Relaxed point defects in Sr5Nb8O24 (Pm-3m)

Each is one defect in a periodic cell, named by the atoms that it adds and removes. Nearby atoms may have rearranged, and its site needn't be the most stable one. Unless it was free, the lattice is the bulk crystal's, which may come from another functional.

One O vacancy (Nb16O47Sr10, net moment 2.1 μB), relaxed in r2SCAN:
73
Lattice="7.9535 7.9535 0 7.9535 0 7.9535 -15.9069 -15.9069 -15.9069" pbc="T T T"
O -10.315 -12.023 -13.931
O -6.062 -7.91 -13.939
O -10.315 -13.931 -12.023
O -5.592 -5.978 -12.023
O -9.946 -10.03 -11.944
Sr -7.9 -11.811 -11.811
Sr -3.977 -8.023 -11.842
O -9.946 -11.944 -10.03
O -5.933 -7.952 -9.956
O -2.021 -7.952 -9.956
O -7.952 -9.911 -9.911
Nb -5.982 -9.92 -9.92
Nb -5.976 -5.981 -9.91
Nb -1.978 -5.981 -9.91
O -3.977 -5.866 -9.795
Sr -3.977 -11.842 -8.023
O -5.933 -9.956 -7.952
O -2.021 -9.956 -7.952
Sr -7.944 -8.032 -8.032
O -1.813 -5.978 -7.97
O -6.062 -13.939 -7.91
O -3.977 -6.123 -6.123
O -5.592 -12.023 -5.978
Nb -5.976 -9.91 -5.981
Nb -1.978 -9.91 -5.981
O -1.813 -7.97 -5.978
Nb -5.901 -5.997 -5.997
Nb -2.052 -5.997 -5.997
Nb 1.745 -5.957 -5.957
O 0 -2.167 -5.98
Nb -1.979 -1.988 -5.989
O 1.813 -0.016 -5.978
O -3.977 -9.795 -5.866
O -2.225 -3.98 -5.95
O -0.034 -5.709 -5.709
O -2.225 -5.95 -3.98
O 1.992 -2.076 -3.99
O -2.005 -2.047 -3.98
O 2.225 2.004 -3.98
Sr -0.054 -3.858 -3.858
Sr 3.977 -3.935 -3.935
Sr 3.977 -0.021 -3.925
O 0 -5.98 -2.167
O 1.992 -3.99 -2.076
O 3.977 -2.068 -2.068
Nb -1.979 -5.989 -1.988
O -2.005 -3.98 -2.047
O -0.002 -1.957 -1.957
Nb 1.974 -1.973 -1.973
Nb 5.98 -1.973 -1.973
O 2.021 -0.006 -2.001
O 5.933 -0.006 -2.001
Nb 1.979 1.965 -1.988
O 3.977 2.076 -1.879
Sr -0.009 -0.078 -0.078
O 1.813 -5.978 -0.016
Sr 3.977 -3.925 -0.021
O 2.021 -2.001 -0.006
O 5.933 -2.001 -0.006
O 6.062 1.968 0.043
O 2.225 -3.98 2.004
Nb 1.979 -1.988 1.965
O 6.062 0.043 1.968
Nb 6.208 1.997 1.997
O 7.954 5.787 1.974
O 3.977 -1.879 2.076
O 7.988 2.244 2.244
Sr 11.93 4.007 4.007
O 9.959 5.906 3.974
O 7.954 1.974 5.787
O 9.959 3.974 5.906
O 11.93 5.893 5.893
Nb 13.936 5.987 5.987
